Relaxed structures from a DFT study of the Σ5 (11 7 0)/(13 1 0)[001] asymmetric tilt grain boundary in bcc Mo

They can include metastable forms and reference structures, such as a clean host or a free molecule. Learned potentials proposed many of the starting structures, and made any amorphous part.

One form of the boundary (Mo139), relaxed in r2SCAN:
139
Lattice="3.1508 0 0 1.5754 20.5405 -0.0093 -0.0981 -2.8931 34.0852" pbc="T T T"
Mo 2.363 10.27 0
Mo 0.788 1.083 0.242
Mo 3.952 12.457 0.482
Mo 2.355 3.252 0.729
Mo 2.376 14.634 0.968
Mo 0.77 5.428 1.212
Mo 3.952 16.799 1.453
Mo 2.354 7.605 1.692
Mo 2.365 18.964 1.937
Mo 0.798 9.787 2.164
Mo 2.348 0.6 2.43
Mo 2.386 11.98 2.646
Mo 0.762 2.772 2.908
Mo 3.964 14.154 3.146
Mo 2.342 4.933 3.379
Mo 2.37 16.316 3.641
Mo 0.781 7.118 3.855
Mo 3.93 18.472 4.125
Mo 2.351 9.302 4.328
Mo 0.766 0.101 4.59
Mo 4.007 11.518 4.77
Mo 2.331 2.288 5.084
Mo 2.413 13.694 5.347
Mo 0.733 4.454 5.577
Mo 3.958 15.798 5.829
Mo 2.378 6.583 5.99
Mo 2.349 18.004 6.301
Mo 3.786 8.794 6.503
Mo 2.306 -0.393 6.779
Mo 2.546 11.147 6.836
Mo 0.813 1.767 7.193
Mo 4.101 13.143 7.709
Mo 1.96 4.004 7.861
Mo 2.364 15.319 7.992
Mo 1.43 7.052 8.343
Mo 3.99 17.469 8.415
Mo 1.344 10.102 8.703
Mo 1.954 19.744 9.063
Mo 3.064 2.302 9.521
Mo 3.13 5.39 9.744
Mo 3.006 8.488 10.021
Mo 2.959 11.773 10.047
Mo 3.324 14.848 10.29
Mo 3.052 18.038 10.697
Mo 1.587 0.599 10.912
Mo 1.546 3.731 11.169
Mo 1.498 6.85 11.453
Mo 1.468 10.036 11.653
Mo 1.519 13.17 11.737
Mo 1.536 16.298 12.015
Mo 1.553 19.46 12.335
Mo 3.122 2.04 12.621
Mo 3.101 5.174 12.876
Mo 3.077 8.331 13.097
Mo 3.062 11.494 13.238
Mo 3.111 14.624 13.46
Mo 3.115 17.755 13.765
Mo 1.544 0.357 14.046
Mo 1.537 3.49 14.314
Mo 1.513 6.631 14.559
Mo 1.509 9.792 14.745
Mo 1.522 12.939 14.917
Mo 1.53 16.069 15.171
Mo 1.532 19.2 15.466
Mo 3.102 1.798 15.758
Mo 3.101 4.937 16.013
Mo 3.096 8.087 16.216
Mo 3.092 11.242 16.389
Mo 3.102 14.378 16.616
Mo 3.099 17.514 16.897
Mo 1.529 0.118 17.187
Mo 1.526 3.254 17.468
Mo 1.535 6.39 17.695
Mo 1.531 9.545 17.867
Mo 1.527 12.695 18.071
Mo 1.525 15.834 18.326
Mo 3.096 -1.568 18.618
Mo 3.097 1.563 18.913
Mo 3.105 4.694 19.167
Mo 3.119 7.84 19.339
Mo 3.115 11.001 19.525
Mo 3.091 14.142 19.77
Mo 3.084 17.275 20.038
Mo 1.513 -0.123 20.319
Mo 1.517 3.008 20.624
Mo 1.565 6.138 20.846
Mo 1.551 9.301 20.986
Mo 1.527 12.458 21.208
Mo 1.505 15.592 21.462
Mo 3.074 -1.828 21.749
Mo 3.092 1.334 22.068
Mo 3.108 4.462 22.347
Mo 3.159 7.596 22.431
Mo 3.13 10.782 22.631
Mo 3.082 13.901 22.915
Mo 3.041 17.033 23.172
Mo 1.576 -0.406 23.387
Mo 1.304 2.784 23.794
Mo 1.669 5.859 24.037
Mo 1.621 9.144 24.063
Mo 1.497 12.242 24.34
Mo 1.564 15.33 24.563
Mo 2.674 -2.112 25.021
Mo 3.284 7.53 25.38
Mo 0.638 0.163 25.669
Mo 3.198 10.58 25.741
Mo 2.264 2.313 26.092
Mo 2.668 13.628 26.223
Mo 0.527 4.489 26.375
Mo 3.814 15.866 26.891
Mo 2.082 6.485 27.248
Mo 2.322 18.025 27.305
Mo 0.841 8.838 27.581
Mo 2.279 -0.372 27.783
Mo 2.249 11.049 28.094
Mo 0.67 1.834 28.254
Mo 3.894 13.178 28.506
Mo 2.215 3.938 28.737
Mo 2.297 15.344 28.999
Mo 0.621 6.114 29.314
Mo 3.861 17.531 29.494
Mo 2.276 8.33 29.756
Mo 0.697 -0.84 29.959
Mo 3.847 10.514 30.228
Mo 2.257 1.316 30.442
Mo 2.285 12.699 30.705
Mo 0.664 3.478 30.938
Mo 3.865 14.86 31.176
Mo 2.241 5.652 31.438
Mo 2.28 17.032 31.654
Mo 3.829 7.845 31.92
Mo 2.263 -1.332 32.146
Mo 2.273 10.027 32.392
Mo 0.676 0.833 32.631
Mo 3.858 12.204 32.872
Mo 2.252 2.998 33.116
Mo 2.273 14.381 33.355
Mo 0.676 5.175 33.602
Mo 3.84 16.549 33.842

One form of the boundary (Mo140), relaxed in r2SCAN:
140
Lattice="3.1508 0 0 1.5754 20.5405 -0.0117 -0.1072 8.4466 34.3197" pbc="T T T"
Mo 1.575 0 0
Mo 1.575 11.358 0.241
Mo 3.142 2.171 0.486
Mo 3.164 13.536 0.719
Mo 1.565 4.342 0.974
Mo 1.591 15.715 1.203
Mo 3.139 6.519 1.453
Mo 3.164 17.889 1.692
Mo 1.562 8.697 1.94
Mo 1.583 20.056 2.177
Mo 3.15 10.874 2.415
Mo 1.571 1.681 2.665
Mo 1.593 13.049 2.892
Mo 3.13 3.862 3.152
Mo 3.179 15.239 3.371
Mo 1.549 6.037 3.636
Mo 1.601 17.411 3.87
Mo 3.134 8.199 4.102
Mo 3.156 19.572 4.364
Mo 1.574 10.382 4.584
Mo -0.01 1.191 4.846
Mo 3.147 12.566 5.055
Mo 1.552 3.362 5.314
Mo 1.649 14.778 5.501
Mo 3.119 5.552 5.804
Mo 3.202 16.952 6.073
Mo 1.521 7.717 6.303
Mo 1.591 19.055 6.552
Mo 3.169 9.848 6.718
Mo 3.138 21.262 7.019
Mo 1.435 12.055 7.234
Mo 3.093 2.867 7.494
Mo 3.339 14.408 7.571
Mo 1.606 5.031 7.914
Mo 1.74 16.403 8.44
Mo 2.745 7.27 8.582
Mo 3.152 18.581 8.716
Mo 2.221 10.318 9.078
Mo 1.63 20.728 9.131
Mo 2.133 13.357 9.438
Mo 1.167 2.462 9.772
Mo 0.699 5.568 10.234
Mo 0.765 8.656 10.472
Mo 3.795 11.75 10.765
Mo 3.752 15.017 10.794
Mo 4.108 18.076 11.012
Mo 3.829 21.288 11.406
Mo 2.371 3.857 11.617
Mo 2.331 6.994 11.886
Mo 2.282 10.109 12.192
Mo 2.253 13.283 12.404
Mo 2.307 16.411 12.476
Mo 2.32 19.541 12.719
Mo 2.336 22.713 13.032
Mo 0.753 5.3 13.326
Mo 0.731 8.436 13.602
Mo 0.709 11.587 13.851
Mo 3.848 14.739 13.992
Mo 3.9 17.869 14.183
Mo 3.902 21.002 14.468
Mo 3.903 24.152 14.746
Mo 2.315 6.749 15.026
Mo 2.293 9.89 15.305
Mo 2.293 13.039 15.511
Mo 2.311 16.181 15.659
Mo 2.319 19.315 15.873
Mo 2.316 22.451 16.154
Mo 0.73 5.054 16.447
Mo 0.726 8.202 16.731
Mo 0.722 11.345 16.987
Mo 0.734 14.484 17.162
Mo 3.897 17.623 17.337
Mo 3.892 20.766 17.593
Mo 3.888 23.913 17.878
Mo 2.302 6.517 18.17
Mo 2.299 9.652 18.452
Mo 2.308 12.786 18.666
Mo 2.325 15.928 18.814
Mo 2.326 19.077 19.019
Mo 2.303 22.219 19.299
Mo 2.291 25.356 19.567
Mo 0.716 7.965 19.856
Mo 0.719 11.099 20.141
Mo 0.771 14.229 20.332
Mo 3.91 17.381 20.474
Mo 3.887 20.532 20.723
Mo 3.866 23.668 20.999
Mo 2.282 6.255 21.293
Mo 2.299 9.427 21.606
Mo 2.311 12.556 21.848
Mo 2.366 15.685 21.921
Mo 2.336 18.859 22.133
Mo 2.287 21.974 22.439
Mo 2.247 25.11 22.707
Mo 0.789 7.68 22.919
Mo 0.511 10.891 23.312
Mo 0.866 13.951 23.53
Mo 0.823 17.218 23.559
Mo 3.853 20.312 23.853
Mo 3.919 23.4 24.09
Mo 3.451 26.506 24.552
Mo 2.486 15.61 24.886
Mo 2.989 8.24 25.194
Mo 2.397 18.65 25.247
Mo 1.466 10.387 25.608
Mo 1.873 21.698 25.742
Mo 2.879 12.564 25.884
Mo 3.013 23.937 26.411
Mo 1.279 14.56 26.754
Mo 1.525 26.101 26.83
Mo 3.184 16.913 27.091
Mo 1.481 7.706 27.305
Mo 1.45 19.12 27.607
Mo 3.027 9.913 27.772
Mo 3.097 21.251 28.021
Mo 1.416 12.016 28.252
Mo 1.5 23.416 28.52
Mo 2.97 14.189 28.823
Mo 3.066 25.606 29.011
Mo 1.471 16.402 29.269
Mo 4.628 27.777 29.479
Mo 3.045 18.586 29.74
Mo 1.462 9.395 29.961
Mo 1.484 20.768 30.223
Mo 3.017 11.556 30.455
Mo 3.07 22.931 30.689
Mo 1.44 13.729 30.954
Mo 1.488 25.106 31.172
Mo 3.025 15.918 31.433
Mo 3.048 27.287 31.66
Mo 1.468 18.093 31.91
Mo 3.035 8.912 32.148
Mo 3.057 20.27 32.384
Mo 1.455 11.079 32.633
Mo 1.479 22.448 32.872
Mo 3.027 13.252 33.122
Mo 3.053 24.626 33.351
Mo 1.454 15.432 33.606
Mo 1.477 26.796 33.838
Mo 3.043 17.61 34.084

One form of the boundary (Mo139), relaxed in r2SCAN:
139
Lattice="3.1508 0 -0.0004 1.5754 20.5405 -0.0055 -0.0869 5.3142 34.0858" pbc="T T T"
Mo 1.551 5.668 0.125
Mo 1.592 17.044 0.364
Mo 3.135 7.846 0.605
Mo 3.153 19.209 0.849
Mo 1.582 10.027 1.083
Mo 3.138 0.843 1.337
Mo 3.177 12.224 1.559
Mo 1.549 3.014 1.818
Mo 1.602 14.398 2.06
Mo 3.127 5.176 2.288
Mo 3.16 16.558 2.551
Mo 1.567 7.361 2.776
Mo 1.571 18.716 3.033
Mo 3.137 9.547 3.244
Mo 3.13 20.883 3.499
Mo 1.644 11.762 3.688
Mo 3.119 2.532 3.989
Mo 3.202 13.94 4.26
Mo 1.516 4.695 4.485
Mo 1.595 16.041 4.743
Mo 3.165 6.827 4.903
Mo 3.139 18.246 5.21
Mo 1.423 9.041 5.432
Mo 1.523 20.392 5.686
Mo 3.333 11.397 5.752
Mo 1.604 2.012 6.097
Mo 1.733 13.393 6.624
Mo 2.74 4.255 6.768
Mo 3.155 15.562 6.912
Mo 2.233 7.317 7.261
Mo 1.632 17.711 7.323
Mo 2.133 10.358 7.627
Mo 2.745 19.98 7.968
Mo 0.703 2.552 8.418
Mo 0.772 5.648 8.643
Mo 0.648 8.747 8.945
Mo 3.748 12.023 8.981
Mo 4.126 15.075 9.213
Mo 3.838 18.269 9.606
Mo 3.955 21.382 9.804
Mo 2.336 3.982 10.061
Mo 2.289 7.103 10.365
Mo 2.259 10.286 10.587
Mo 2.312 13.409 10.681
Mo 2.332 16.53 10.934
Mo 2.346 19.697 11.229
Mo 0.764 2.286 11.506
Mo 0.738 5.427 11.77
Mo 0.714 8.584 12.021
Mo 3.854 11.738 12.186
Mo 3.907 14.861 12.399
Mo 3.914 17.989 12.675
Mo 3.914 21.138 12.932
Mo 2.327 3.738 13.196
Mo 2.302 6.884 13.469
Mo 2.295 10.036 13.69
Mo 2.315 13.175 13.87
Mo 2.328 16.302 14.095
Mo 2.328 19.438 14.354
Mo 2.319 22.582 14.627
Mo 0.733 5.19 14.896
Mo 0.728 8.34 15.146
Mo 0.731 11.482 15.353
Mo 3.898 14.611 15.565
Mo 3.9 17.747 15.806
Mo 3.9 20.893 16.066
Mo 2.318 3.501 16.333
Mo 2.309 6.646 16.596
Mo 2.31 9.791 16.832
Mo 2.317 12.923 17.044
Mo 2.325 16.055 17.255
Mo 2.326 19.2 17.491
Mo 2.317 22.345 17.755
Mo 0.734 4.953 18.021
Mo 0.734 8.099 18.281
Mo 0.737 11.235 18.522
Mo 3.904 14.364 18.734
Mo 3.907 17.506 18.941
Mo 3.902 20.656 19.191
Mo 2.316 3.264 19.46
Mo 2.307 6.408 19.733
Mo 2.307 9.544 19.992
Mo 2.319 12.671 20.217
Mo 2.339 15.81 20.397
Mo 2.333 18.962 20.618
Mo 2.308 22.108 20.891
Mo 0.721 4.708 21.155
Mo 0.721 7.856 21.413
Mo 0.728 10.985 21.688
Mo 0.78 14.108 21.901
Mo 3.921 17.262 22.066
Mo 3.896 20.419 22.317
Mo 3.871 23.56 22.581
Mo 2.289 6.149 22.858
Mo 2.303 9.316 23.154
Mo 2.323 12.437 23.406
Mo 2.376 15.56 23.5
Mo 2.346 18.743 23.722
Mo 2.299 21.864 24.026
Mo 0.68 4.464 24.283
Mo 0.797 7.577 24.482
Mo 0.509 10.771 24.874
Mo 0.886 13.823 25.106
Mo 3.987 17.099 25.142
Mo 3.863 20.198 25.444
Mo 3.932 23.294 25.669
Mo 1.89 5.866 26.119
Mo 2.502 15.488 26.461
Mo 3.003 8.135 26.764
Mo 2.402 18.529 26.826
Mo 1.48 10.284 27.175
Mo 1.895 21.591 27.319
Mo 2.902 12.453 27.463
Mo 3.031 23.834 27.99
Mo 1.301 14.449 28.335
Mo 3.112 5.454 28.401
Mo 3.212 16.805 28.655
Mo 1.496 7.6 28.877
Mo 1.469 19.019 29.184
Mo 3.039 9.805 29.344
Mo 3.118 21.151 29.602
Mo 1.433 11.906 29.828
Mo 1.516 23.314 30.098
Mo 2.991 14.084 30.399
Mo 1.505 4.963 30.588
Mo 1.498 16.299 30.843
Mo 3.064 7.13 31.054
Mo 3.068 18.485 31.311
Mo 1.474 9.288 31.536
Mo 1.508 20.67 31.799
Mo 3.033 11.448 32.027
Mo 3.086 22.832 32.269
Mo 1.458 13.622 32.529
Mo 1.497 25.003 32.75
Mo 3.053 15.819 33.004
Mo 1.482 6.637 33.239
Mo 1.5 18 33.482
Mo 3.042 8.802 33.723
Mo 3.083 20.178 33.963

One form of the boundary (Mo139), relaxed in r2SCAN:
139
Lattice="3.1508 0 0.0001 1.5754 20.5405 -0.0074 -0.3998 -3.6678 34.1325" pbc="T T T"
Mo 3.919 15.91 0.095
Mo 2.375 6.793 0.382
Mo 2.348 18.094 0.581
Mo 0.794 8.946 0.862
Mo 3.939 20.306 1.07
Mo 2.356 11.098 1.342
Mo 0.801 1.963 1.569
Mo 3.92 13.264 1.814
Mo 2.387 4.149 2.077
Mo 2.349 15.442 2.283
Mo 0.808 6.302 2.579
Mo 3.927 17.622 2.735
Mo 2.366 8.448 3.07
Mo 2.352 19.808 3.194
Mo 3.931 10.611 3.541
Mo 2.362 1.469 3.701
Mo 2.348 12.788 4.002
Mo 0.849 3.671 4.231
Mo 3.911 14.967 4.454
Mo 2.406 5.808 4.813
Mo 2.321 17.178 4.911
Mo 0.797 7.917 5.261
Mo 3.938 19.332 5.334
Mo 2.352 10.147 5.717
Mo 0.686 0.926 5.798
Mo 3.883 12.33 6.196
Mo 2.541 3.2 6.314
Mo 2.356 14.515 6.602
Mo 3.776 16.754 7.02
Mo 0.981 5.2 7.244
Mo 2.334 7.46 7.42
Mo 2.65 19.175 7.62
Mo 0.803 9.589 7.825
Mo 1.276 1.919 8.092
Mo 2.103 11.844 8.404
Mo 1.09 14.445 8.841
Mo 2.872 0.212 9.336
Mo 1.411 17.622 9.261
Mo 2.892 3.541 9.476
Mo 3.129 6.601 9.68
Mo 2.886 9.865 10.107
Mo 3.021 12.905 10.491
Mo 2.945 15.97 10.617
Mo 2.924 19.147 10.829
Mo 1.342 1.776 11.016
Mo 1.392 4.94 11.113
Mo 1.398 8.077 11.399
Mo 1.41 11.197 11.822
Mo 1.376 14.344 12.1
Mo 1.363 17.466 12.307
Mo 2.928 0.093 12.459
Mo 2.934 3.254 12.622
Mo 2.971 6.394 12.856
Mo 2.968 9.502 13.215
Mo 2.965 12.643 13.551
Mo 2.949 15.79 13.762
Mo 2.936 18.94 13.938
Mo 1.365 1.556 14.112
Mo 1.38 4.704 14.298
Mo 1.384 7.824 14.586
Mo 1.383 10.945 14.94
Mo 1.374 14.091 15.216
Mo 1.374 17.243 15.416
Mo 2.945 -0.142 15.591
Mo 2.946 3.01 15.774
Mo 2.954 6.141 16.03
Mo 2.951 9.266 16.368
Mo 2.956 12.4 16.674
Mo 2.955 15.545 16.893
Mo 2.951 18.7 17.058
Mo 1.372 1.315 17.238
Mo 1.371 4.46 17.458
Mo 1.377 7.595 17.763
Mo 1.373 10.72 18.101
Mo 1.381 13.85 18.357
Mo 1.382 17.002 18.54
Mo 2.953 -0.383 18.715
Mo 2.954 2.769 18.916
Mo 2.944 5.916 19.191
Mo 2.943 9.036 19.545
Mo 2.947 12.156 19.833
Mo 2.962 15.304 20.02
Mo 1.392 -2.079 20.193
Mo 1.378 1.071 20.369
Mo 1.362 4.218 20.58
Mo 1.36 7.359 20.916
Mo 1.356 10.466 21.275
Mo 1.394 13.606 21.509
Mo 1.399 16.768 21.672
Mo 2.965 -0.605 21.824
Mo 2.951 2.517 22.031
Mo 2.917 5.664 22.309
Mo 2.93 8.783 22.733
Mo 2.935 11.92 23.019
Mo 2.986 15.084 23.115
Mo 1.404 -2.287 23.302
Mo 1.382 0.891 23.514
Mo 1.307 3.956 23.64
Mo 1.441 6.996 24.024
Mo 1.198 10.259 24.452
Mo 1.435 13.319 24.656
Mo 1.455 16.648 24.795
Mo 2.916 -0.762 24.87
Mo 3.238 2.415 25.29
Mo 2.224 5.017 25.727
Mo 3.051 14.942 26.039
Mo 3.524 7.271 26.307
Mo 1.677 -2.315 26.511
Mo 1.993 9.401 26.711
Mo 3.347 11.66 26.887
Mo 0.552 0.106 27.111
Mo 1.972 2.345 27.53
Mo 1.786 13.66 27.817
Mo 0.445 4.53 27.935
Mo 3.641 15.934 28.333
Mo 1.975 6.713 28.414
Mo 0.39 -2.472 28.797
Mo 3.53 8.943 28.87
Mo 2.006 -0.317 29.221
Mo 1.921 11.053 29.319
Mo 0.416 1.893 29.677
Mo 3.479 13.189 29.901
Mo 1.979 4.072 30.129
Mo 1.965 15.391 30.431
Mo 0.397 6.249 30.59
Mo 1.975 -2.948 30.937
Mo 1.961 8.413 31.061
Mo 0.4 -0.761 31.396
Mo 3.519 10.558 31.553
Mo 1.979 1.418 31.848
Mo 1.94 12.711 32.055
Mo 0.407 3.596 32.318
Mo 3.526 14.897 32.562
Mo 1.971 5.762 32.789
Mo 0.388 -3.446 33.062
Mo 3.534 7.915 33.269
Mo 1.98 -1.234 33.55
Mo 1.952 10.067 33.75
Mo 0.409 0.95 34.037

One form of the boundary (Mo138), relaxed in r2SCAN:
138
Lattice="3.1508 0 0.0001 1.5754 20.5405 -0.0133 0.1099 2.1765 33.8403" pbc="T T T"
Mo 3.141 5.683 0.119
Mo 3.157 17.028 0.366
Mo 1.572 7.858 0.6
Mo 1.579 19.208 0.844
Mo 3.151 10.027 1.091
Mo 1.569 0.849 1.327
Mo 1.58 12.198 1.572
Mo 3.139 3.027 1.809
Mo 3.162 14.369 2.061
Mo 1.565 5.204 2.296
Mo 1.592 16.549 2.543
Mo 3.141 7.37 2.781
Mo 3.156 18.725 3.021
Mo 1.579 9.538 3.266
Mo 3.137 0.361 3.495
Mo 3.168 11.715 3.759
Mo 1.552 2.551 3.976
Mo 1.603 13.889 4.239
Mo 3.125 4.724 4.473
Mo 3.17 16.051 4.711
Mo 1.57 6.887 4.966
Mo 1.58 18.233 5.187
Mo 3.162 9.045 5.452
Mo 3.159 20.416 5.66
Mo 1.603 11.216 5.918
Mo 3.079 2.091 6.105
Mo 3.186 13.405 6.414
Mo 1.526 4.264 6.675
Mo 1.632 15.569 6.908
Mo 3.136 6.367 7.154
Mo 3.136 17.701 7.324
Mo 1.594 8.578 7.623
Mo 1.718 19.906 7.835
Mo 3.21 10.722 8.102
Mo 1.388 1.718 8.172
Mo 1.55 12.885 8.522
Mo 2.985 3.713 9.049
Mo 3.557 15.125 9.193
Mo 1.577 5.895 9.311
Mo 3.102 8.04 9.736
Mo 4.086 18.166 9.685
Mo 2.595 0.666 10.04
Mo 1.995 10.317 10.384
Mo 2.45 13.425 10.85
Mo 2.387 16.508 11.087
Mo 0.979 2.327 11.389
Mo 2.509 19.598 11.369
Mo 0.636 5.403 11.609
Mo 0.895 8.608 12.01
Mo 3.936 11.717 12.225
Mo 3.972 14.85 12.5
Mo 4.022 17.964 12.804
Mo 4.049 21.136 13.003
Mo 2.427 3.73 13.059
Mo 2.41 6.861 13.32
Mo 2.393 10.033 13.645
Mo 2.399 13.157 13.946
Mo 2.422 16.291 14.225
Mo 2.439 19.439 14.458
Mo 0.878 2.055 14.579
Mo 0.832 5.187 14.773
Mo 0.829 8.321 15.068
Mo 3.978 11.47 15.352
Mo 3.987 14.609 15.64
Mo 4.009 17.748 15.922
Mo 4.004 20.894 16.11
Mo 2.415 3.502 16.239
Mo 2.407 6.638 16.469
Mo 2.412 9.776 16.766
Mo 2.426 12.919 17.076
Mo 2.43 16.057 17.373
Mo 2.422 19.193 17.603
Mo 0.834 1.801 17.732
Mo 0.829 4.947 17.92
Mo 0.851 8.086 18.202
Mo 0.859 11.225 18.489
Mo 4.008 14.374 18.774
Mo 4.006 17.508 19.069
Mo 3.96 20.64 19.262
Mo 2.398 3.256 19.384
Mo 2.416 6.404 19.617
Mo 2.438 9.538 19.896
Mo 2.444 12.662 20.197
Mo 2.427 15.834 20.522
Mo 0.788 1.559 20.839
Mo 2.411 18.965 20.783
Mo 0.816 4.731 21.038
Mo 0.865 7.845 21.341
Mo 0.901 10.978 21.617
Mo 3.943 14.087 21.832
Mo 4.201 17.292 22.232
Mo 2.329 3.097 22.472
Mo 3.858 20.368 22.453
Mo 2.451 6.187 22.755
Mo 2.387 9.27 22.992
Mo 2.842 12.378 23.457
Mo 2.243 22.029 23.802
Mo 1.735 14.655 24.106
Mo 0.752 4.529 24.157
Mo 3.261 16.8 24.53
Mo 1.281 7.57 24.649
Mo 1.852 18.982 24.793
Mo 3.288 9.81 25.32
Mo 1.627 11.973 25.74
Mo 3.449 20.977 25.67
Mo 3.119 2.789 26.007
Mo 3.244 14.117 26.219
Mo 1.702 4.994 26.518
Mo 1.701 16.328 26.687
Mo 3.206 7.126 26.934
Mo 3.312 18.431 27.166
Mo 1.652 9.29 27.427
Mo 1.758 20.604 27.737
Mo 3.235 11.479 27.924
Mo 1.679 2.279 28.181
Mo 1.676 13.65 28.39
Mo 3.257 4.462 28.655
Mo 3.268 15.808 28.875
Mo 1.668 6.644 29.131
Mo 1.713 17.971 29.368
Mo 3.234 8.806 29.603
Mo 3.285 20.144 29.866
Mo 1.669 10.98 30.082
Mo 1.7 22.334 30.347
Mo 3.258 13.157 30.575
Mo 1.681 3.97 30.821
Mo 1.696 15.325 31.06
Mo 3.245 6.146 31.299
Mo 3.273 17.491 31.546
Mo 1.676 8.326 31.781
Mo 1.698 19.668 32.032
Mo 3.258 10.497 32.27
Mo 3.269 21.846 32.515
Mo 1.686 12.668 32.75
Mo 3.258 3.487 32.998
Mo 3.266 14.837 33.242
Mo 1.68 5.667 33.475
Mo 1.697 17.012 33.723
